Relaxed surfaces of Mg2B (P-3m1)

Miller indices refer to the conventional cell with roughly a = 3.1 Å, c = 11.2 Å. A slab's termination, or an adsorbate's site, needn't be the most stable one. Unless it was free, the lattice is the bulk crystal's, which may come from another functional.

A (0001) slab (2 B and 4 Mg atoms), relaxed in r2SCAN with the first 2 atoms held:
6
Lattice="3.1419 0 0 -1.5709 2.7209 0 0 0 22.8137" pbc="T T F"
Mg 0 0 10.452
Mg 0 1.814 13.067
Mg 0 0 7.154
B 1.571 0.907 8.793
B 0 1.814 8.817
Mg 1.571 0.907 15.718

A (0001) slab (2 B and 4 Mg atoms), relaxed in r2SCAN:
6
Lattice="3.1419 0 0 -1.5709 2.7209 0 0 0 22.8417" pbc="T T F"
Mg 1.571 0.907 7.09
Mg 0 0 9.77
B 1.571 0.907 11.404
B 0 1.814 11.438
Mg 0 0 13.072
Mg 0 1.814 15.751
